Relaxed structures: P-3m1 Ag2F(10-10) on I-42d CuInS2(101)

4 cells of Ag2F(10-10) on 2 of CuInS2(101), with [0001] along [010]; the film is strained by +4.3% and −3.8% in the plane and +0.6% along its normal. The learned potential PET-MAD placed the film on the substrate, for up to three pairs of terminations. DFT then relaxed up to 6 Å on each side of the interface, with the rest of the substrate held and the rest of the film rigid, and the same atoms of each slab alone.

The interface (40 Ag, 20 Cu, 20 F, 20 In and 40 S atoms), relaxed in r2SCAN+rVV10:
140
Lattice="5.4971 0 0 0 12.3887 0 0 0 50.4" pbc="T T F"
S 1.465 2.058 6.866
S 4.213 8.253 6.866
Cu 5.491 0.662 7.503
Cu 2.743 6.857 7.503
Cu 0.31 3.42 8.154
Cu 3.058 9.614 8.154
S 1.242 5.568 8.333
S 3.99 11.762 8.333
In 2.645 1.441 8.914
In 5.393 7.635 8.914
S 4.224 3.237 9.698
S 1.476 9.432 9.698
In 2.75 5.154 10.282
In 0.001 11.348 10.282
S 1.394 0.859 11.021
S 4.143 7.053 11.021
Cu 0.013 2.629 11.504
Cu 2.761 8.823 11.504
S 1.215 4.486 12.116
S 3.963 10.68 12.116
Cu 2.748 0.145 12.732
Cu 0 6.339 12.732
S 4.123 1.927 13.204
S 1.374 8.122 13.204
In 2.748 3.852 13.963
In 0 10.046 13.963
S 4.282 5.705 14.579
S 1.534 11.899 14.579
In 0 1.364 15.195
In 2.748 7.559 15.195
S 1.374 3.289 15.954
S 4.123 9.483 15.954
Cu 0 5.071 16.426
Cu 2.748 11.266 16.426
S 3.963 0.73 17.042
S 1.215 6.925 17.042
Cu 2.748 2.584 17.658
Cu 0 8.778 17.658
S 4.123 4.367 18.131
S 1.374 10.561 18.131
In 0 0.097 18.89
In 2.748 6.291 18.89
S 1.534 1.95 19.505
S 4.282 8.144 19.505
In 0 3.803 20.121
In 2.748 9.998 20.121
S 1.374 5.728 20.88
S 4.123 11.922 20.88
Cu 2.748 1.316 21.353
Cu 0 7.51 21.353
S 3.963 3.17 21.968
S 1.215 9.364 21.968
Cu 2.748 5.023 22.584
Cu 0 11.217 22.584
S 1.374 0.611 23.057
S 4.123 6.806 23.057
In 0 2.536 23.816
In 2.748 8.73 23.816
S 1.534 4.389 24.432
S 4.282 10.584 24.432
In 2.748 0.048 25.047
In 0 6.243 25.047
S 4.117 1.974 25.805
S 1.351 8.183 25.787
Cu 0.025 9.998 26.27
Cu 2.649 3.682 26.359
S 3.913 5.579 26.814
S 1.224 11.823 26.928
Cu 2.738 7.425 27.45
Cu 0.068 1.382 27.494
S 4.058 9.245 27.882
S 1.473 3.003 28.177
In 5.473 4.869 28.589
In 2.783 11.192 28.777
S 4.322 0.649 29.31
S 1.532 6.734 29.26
In 0.003 8.592 29.729
S 4.169 4.299 30.648
S 1.469 10.311 30.742
Ag 0.641 0.262 31.135
Ag 0.715 3.004 31.14
F 4.353 7.552 31.072
In 3.041 1.782 31.18
Ag 2.145 5.463 31.572
Ag 2.277 8.161 31.943
F 3.768 0.175 32.45
F 3.993 9.62 32.822
F 3.702 2.782 32.962
Ag 5.313 5.058 32.986
Ag 5.456 7.937 33.379
Ag 0.063 11.103 33.479
Ag 0.129 1.645 33.568
Ag 1.948 3.567 34.205
Ag 2.041 6.416 34.191
Ag 2.237 0.147 34.298
Ag 2.148 9.514 34.36
F 3.842 4.965 34.898
F 3.769 7.84 35.148
F 3.749 1.673 35.327
F 3.792 11.006 35.283
Ag 5.344 3.347 35.934
Ag 5.459 0.169 35.992
Ag 5.441 6.364 35.998
Ag 5.438 9.438 35.985
Ag 1.979 1.809 36.81
Ag 2.039 4.816 36.806
Ag 2.043 7.901 36.856
Ag 2.025 11.018 36.889
F 3.701 0.164 37.715
F 3.701 3.261 37.715
F 3.701 6.359 37.715
F 3.701 9.456 37.715
Ag 5.378 1.751 38.585
Ag 5.378 4.849 38.585
Ag 5.378 7.946 38.585
Ag 5.378 11.043 38.585
Ag 2.015 0.196 39.435
Ag 2.015 3.293 39.435
Ag 2.015 6.39 39.435
Ag 2.015 9.487 39.435
F 3.506 1.749 40.484
F 3.506 4.846 40.484
F 3.506 7.944 40.484
F 3.506 11.041 40.484
Ag 5.298 0.201 41.051
Ag 5.298 3.298 41.051
Ag 5.298 6.395 41.051
Ag 5.298 9.492 41.051
Ag 1.746 1.751 42.263
Ag 1.746 4.848 42.263
Ag 1.746 7.945 42.263
Ag 1.746 11.042 42.263
Ag 4.766 1.747 43.334
Ag 4.766 4.844 43.334
Ag 4.766 7.941 43.334
Ag 4.766 11.038 43.334
F 3.045 0.205 43.513
F 3.045 3.302 43.513
F 3.045 6.399 43.513
F 3.045 9.496 43.513

The strained slab of P-3m1 Ag2F(10-10) alone (40 Ag and 20 F atoms), relaxed in r2SCAN+rVV10:
60
Lattice="5.4971 0 0 0 12.3887 0 0 0 25.6" pbc="T T F"
F 4.362 0.168 7.019
F 4.381 3.266 7.005
F 4.36 6.364 7.022
F 4.376 9.46 7.016
Ag 2.648 1.728 7.216
Ag 2.646 4.802 7.217
Ag 2.642 7.919 7.217
Ag 2.643 11.003 7.218
Ag 0.157 1.718 8.282
Ag 0.156 4.816 8.287
Ag 0.154 7.91 8.291
Ag 0.155 11.013 8.291
Ag 2.118 0.175 9.47
Ag 2.114 3.266 9.476
Ag 2.119 6.363 9.47
Ag 2.114 9.462 9.475
F 3.899 1.722 10.071
F 3.896 4.82 10.073
F 3.894 7.917 10.077
F 3.893 11.015 10.075
Ag 5.418 0.178 11.09
Ag 5.417 3.276 11.095
Ag 5.418 6.372 11.09
Ag 5.416 9.471 11.095
Ag 2.03 1.721 11.945
Ag 2.03 4.819 11.944
Ag 2.029 7.916 11.944
Ag 2.03 11.014 11.944
F 3.676 0.162 12.811
F 3.676 3.259 12.811
F 3.676 6.357 12.811
F 3.676 9.454 12.811
Ag 5.353 1.749 13.681
Ag 5.353 4.846 13.681
Ag 5.353 7.944 13.681
Ag 5.353 11.041 13.681
Ag 1.99 0.193 14.531
Ag 1.99 3.291 14.531
Ag 1.99 6.388 14.531
Ag 1.99 9.485 14.531
F 3.481 1.747 15.58
F 3.481 4.844 15.58
F 3.481 7.942 15.58
F 3.481 11.039 15.58
Ag 5.273 0.199 16.147
Ag 5.273 3.296 16.147
Ag 5.273 6.393 16.147
Ag 5.273 9.49 16.147
Ag 1.721 1.749 17.359
Ag 1.721 4.846 17.359
Ag 1.721 7.943 17.359
Ag 1.721 11.04 17.359
Ag 4.741 1.744 18.43
Ag 4.741 4.841 18.43
Ag 4.741 7.939 18.43
Ag 4.741 11.036 18.43
F 3.02 0.203 18.609
F 3.02 3.3 18.609
F 3.02 6.397 18.609
F 3.02 9.494 18.609

The interface (40 Ag, 20 Cu, 20 F, 20 In and 40 S atoms), relaxed in r2SCAN+rVV10:
140
Lattice="5.4971 0 0 0 12.3887 0 0 0 50.4" pbc="T T F"
S 1.353 5.666 6.782
S 4.101 11.86 6.782
S 4.359 3.288 7.983
S 1.611 9.483 7.983
In 3.139 1.217 8.067
In 0.39 7.411 8.067
In 2.766 5.019 8.648
In 0.017 11.214 8.648
S 1.266 0.827 9.565
S 4.014 7.021 9.565
Cu 5.394 2.672 9.923
Cu 2.646 8.867 9.923
S 1.237 4.461 10.567
S 3.985 10.655 10.567
Cu 2.767 0.115 11.169
Cu 0.018 6.309 11.169
S 4.109 1.922 11.679
S 1.361 8.117 11.679
In 2.748 3.852 12.427
In 0 10.046 12.427
S 4.282 5.705 13.042
S 1.534 11.899 13.042
In 0 1.364 13.658
In 2.748 7.559 13.658
S 1.374 3.289 14.417
S 4.123 9.483 14.417
Cu 0 5.071 14.89
Cu 2.748 11.266 14.89
S 3.963 0.73 15.506
S 1.215 6.925 15.506
Cu 2.748 2.584 16.121
Cu 0 8.778 16.121
S 4.123 4.367 16.594
S 1.374 10.561 16.594
In 0 0.097 17.353
In 2.748 6.291 17.353
S 1.534 1.95 17.969
S 4.282 8.144 17.969
In 0 3.803 18.584
In 2.748 9.998 18.584
S 1.374 5.728 19.343
S 4.123 11.922 19.343
Cu 2.748 1.316 19.816
Cu 0 7.51 19.816
S 3.963 3.17 20.432
S 1.215 9.364 20.432
Cu 2.748 5.023 21.048
Cu 0 11.217 21.048
S 1.374 0.611 21.52
S 4.123 6.806 21.52
In 0 2.536 22.279
In 2.748 8.73 22.279
S 1.534 4.389 22.895
S 4.282 10.584 22.895
In 2.748 0.048 23.511
In 0 6.243 23.511
S 4.123 1.972 24.27
S 1.374 8.167 24.27
Cu 2.748 3.755 24.742
Cu 0 9.95 24.742
S 3.963 5.609 25.358
S 1.215 11.803 25.358
Cu 0.001 1.279 25.985
Cu 2.773 7.474 25.951
S 1.409 3.038 26.448
S 4.116 9.27 26.423
In 5.496 4.931 27.196
In 2.714 11.146 27.222
S 1.483 6.843 27.734
S 4.246 0.608 27.815
In 2.787 2.522 28.492
In 5.388 8.62 28.451
S 4.168 4.46 29.245
Cu 0.29 0.043 29.341
S 1.392 10.512 29.293
Cu 2.711 6.221 29.505
S 1.095 1.951 30.153
S 3.975 7.944 30.287
Cu 0.455 4.091 30.807
Cu 2.767 9.797 30.846
Ag 0.495 6.748 31.127
Ag 1.86 12.102 31.716
Ag 2.516 5.247 31.972
Ag 2.442 2.439 32.155
F 4.372 3.729 32.296
F 4.066 0.685 32.376
F 3.759 10.072 32.5
F 3.945 6.76 33.015
Ag 5.456 8.524 33.374
Ag 5.404 11.522 33.479
Ag 0.096 2.137 33.571
Ag 0.199 5.291 33.556
Ag 2.083 10.034 34.19
Ag 2.161 0.592 34.379
Ag 2.113 7.038 34.376
Ag 2.189 3.755 34.536
F 3.822 2.152 35.222
F 3.752 8.57 35.235
F 3.772 11.514 35.25
F 3.8 5.268 35.297
Ag 5.402 6.929 36
Ag 5.491 9.975 36.022
Ag 5.491 0.644 36.113
Ag 5.45 3.768 36.111
Ag 2.025 5.39 36.931
Ag 2.045 8.42 36.936
Ag 2.071 2.211 36.969
Ag 2.081 11.477 36.97
F 3.734 0.664 37.8
F 3.734 3.761 37.8
F 3.734 6.858 37.8
F 3.734 9.955 37.8
Ag 5.412 2.251 38.67
Ag 5.412 5.348 38.67
Ag 5.412 8.445 38.67
Ag 5.412 11.542 38.67
Ag 2.048 0.695 39.52
Ag 2.048 3.792 39.52
Ag 2.048 6.889 39.52
Ag 2.048 9.986 39.52
F 3.539 2.249 40.569
F 3.539 5.346 40.569
F 3.539 8.443 40.569
F 3.539 11.54 40.569
Ag 5.331 0.7 41.136
Ag 5.331 3.797 41.136
Ag 5.331 6.894 41.136
Ag 5.331 9.992 41.136
Ag 1.779 2.25 42.348
Ag 1.779 5.347 42.348
Ag 1.779 8.445 42.348
Ag 1.779 11.542 42.348
Ag 4.799 2.246 43.419
Ag 4.799 5.343 43.419
Ag 4.799 8.44 43.419
Ag 4.799 11.537 43.419
F 3.078 0.704 43.598
F 3.078 3.801 43.598
F 3.078 6.899 43.598
F 3.078 9.996 43.598
